Relaxed structures: I4/mmm In(110) on F-43m YPtSb(110)

8 cells of In(110) on 3 of YPtSb(110), with [1-11] along [001]; the film is strained by +4.8% and −1.2% in the plane and −2.9% along its normal. The learned potential PET-MAD placed the film on the substrate, for up to three pairs of terminations. DFT then relaxed up to 6 Å on each side of the interface, with the rest of the substrate held and the rest of the film rigid, and the same atoms of each slab alone.

The interface (In40Pt30Sb30Y30), relaxed in r2SCAN+rVV10:
130
Lattice="0 6.5655 0 -13.9276 0 0 0 0 46.08" pbc="T T F"
Sb -11.607 6.561 6.732
Sb -6.965 6.561 6.732
Sb -2.322 6.561 6.732
Y -11.604 3.272 6.833
Y -6.962 3.272 6.833
Y -2.319 3.272 6.833
Pt -13.925 4.957 7.027
Pt -9.283 4.957 7.027
Pt -4.64 4.957 7.027
Pt -11.609 1.679 9.136
Pt -6.966 1.679 9.136
Pt -2.324 1.679 9.136
Y -9.285 0.022 9.156
Y -4.642 0.022 9.156
Y 0 0.022 9.156
Sb -9.286 3.266 9.162
Sb -4.643 3.266 9.162
Sb -0.001 3.266 9.162
Sb -11.606 0 11.474
Sb -6.964 0 11.474
Sb -2.321 0 11.474
Y -11.606 3.283 11.474
Y -6.964 3.283 11.474
Y -2.321 3.283 11.474
Pt -9.285 4.924 11.474
Pt -4.643 4.924 11.474
Pt 0 4.924 11.474
Y -9.285 0 13.795
Y -4.643 0 13.795
Y 0 0 13.795
Pt -11.606 1.641 13.795
Pt -6.964 1.641 13.795
Pt -2.321 1.641 13.795
Sb -9.285 3.283 13.795
Sb -4.643 3.283 13.795
Sb 0 3.283 13.795
Sb -11.606 0 16.117
Sb -6.964 0 16.117
Sb -2.321 0 16.117
Y -11.606 3.283 16.117
Y -6.964 3.283 16.117
Y -2.321 3.283 16.117
Pt -9.285 4.924 16.117
Pt -4.643 4.924 16.117
Pt 0 4.924 16.117
Y -9.285 0 18.438
Y -4.643 0 18.438
Y 0 0 18.438
Pt -11.606 1.641 18.438
Pt -6.964 1.641 18.438
Pt -2.321 1.641 18.438
Sb -9.285 3.283 18.438
Sb -4.643 3.283 18.438
Sb 0 3.283 18.438
Sb -11.606 0 20.759
Sb -6.964 0 20.759
Sb -2.321 0 20.759
Y -11.606 3.283 20.759
Y -6.964 3.283 20.759
Y -2.321 3.283 20.759
Pt -9.285 4.924 20.759
Pt -4.643 4.924 20.759
Pt 0 4.924 20.759
Y -9.285 0 23.08
Y -4.643 0 23.08
Y 0 0 23.08
Pt -11.606 1.641 23.08
Pt -6.964 1.641 23.08
Pt -2.321 1.641 23.08
Sb -9.285 3.283 23.08
Sb -4.643 3.283 23.08
Sb 0 3.283 23.08
Sb -2.321 6.453 25.293
Y -11.614 3.276 25.383
Y -6.957 3.276 25.383
Pt -13.924 4.898 25.371
Pt -4.646 4.898 25.371
Pt -9.285 4.97 25.415
Sb -11.623 6.563 25.448
Sb -6.948 6.563 25.449
Y -2.322 3.145 25.52
Sb -9.287 3.177 27.583
Y -4.401 0.145 27.675
Y -0.242 0.143 27.675
Pt -11.656 1.607 27.727
Pt -6.916 1.607 27.728
Sb -13.899 3.378 27.685
Sb -4.672 3.379 27.685
Y -9.287 6.433 27.886
Pt -2.322 2.172 28.479
In -11.309 3.525 29.825
In -7.273 3.518 29.829
In -11.737 0.063 30.02
In -6.835 0.055 30.016
In -3.949 4.783 30.371
In -0.724 4.775 30.365
In -3.919 1.395 30.605
In -0.736 1.382 30.606
In -9.289 0.092 31.955
In -9.294 3.365 32.377
In -12.812 3.168 32.485
In -5.776 3.167 32.491
In -2.328 3.173 32.74
In -2.333 6.411 32.747
In -12.666 6.452 32.774
In -5.929 6.453 32.777
In -11.037 1.506 34.878
In -7.555 1.506 34.878
In -4.073 1.506 34.878
In -0.592 1.506 34.878
In -11.037 4.788 34.878
In -7.555 4.788 34.878
In -4.073 4.788 34.878
In -0.592 4.788 34.878
In -12.777 3.142 37.145
In -9.295 3.142 37.145
In -5.813 3.142 37.145
In -2.331 3.142 37.145
In -12.777 6.425 37.145
In -9.295 6.425 37.145
In -5.813 6.425 37.145
In -2.331 6.425 37.145
In -11.036 1.504 39.413
In -7.554 1.504 39.413
In -4.072 1.504 39.413
In -0.59 1.504 39.413
In -11.036 4.787 39.413
In -7.554 4.787 39.413
In -4.072 4.787 39.413
In -0.59 4.787 39.413

The strained slab of I4/mmm In(110) alone (In40), relaxed in r2SCAN+rVV10:
40
Lattice="0 6.5655 0 -13.9276 0 0 0 0 22.4" pbc="T T F"
In -11.045 1.291 6.573
In -7.531 1.29 6.571
In -4.085 1.278 6.563
In -0.591 1.27 6.56
In -11.042 4.573 6.564
In -7.564 4.573 6.564
In -4.114 4.562 6.567
In -0.583 4.553 6.567
In -12.785 2.978 8.9
In -9.3 2.981 8.89
In -5.821 2.986 8.906
In -2.341 2.984 8.885
In -12.784 6.261 8.899
In -9.3 6.266 8.892
In -5.818 6.268 8.907
In -2.337 6.263 8.885
In -11.043 1.468 11.218
In -7.561 1.468 11.218
In -4.08 1.468 11.218
In -0.598 1.468 11.218
In -11.043 4.75 11.218
In -7.561 4.75 11.218
In -4.08 4.75 11.218
In -0.598 4.75 11.218
In -12.783 3.104 13.486
In -9.301 3.104 13.486
In -5.819 3.104 13.486
In -2.338 3.104 13.486
In -12.783 6.386 13.486
In -9.301 6.386 13.486
In -5.819 6.386 13.486
In -2.338 6.386 13.486
In -11.042 1.466 15.754
In -7.56 1.466 15.754
In -4.078 1.466 15.754
In -0.597 1.466 15.754
In -11.042 4.749 15.754
In -7.56 4.749 15.754
In -4.078 4.749 15.754
In -0.597 4.749 15.754
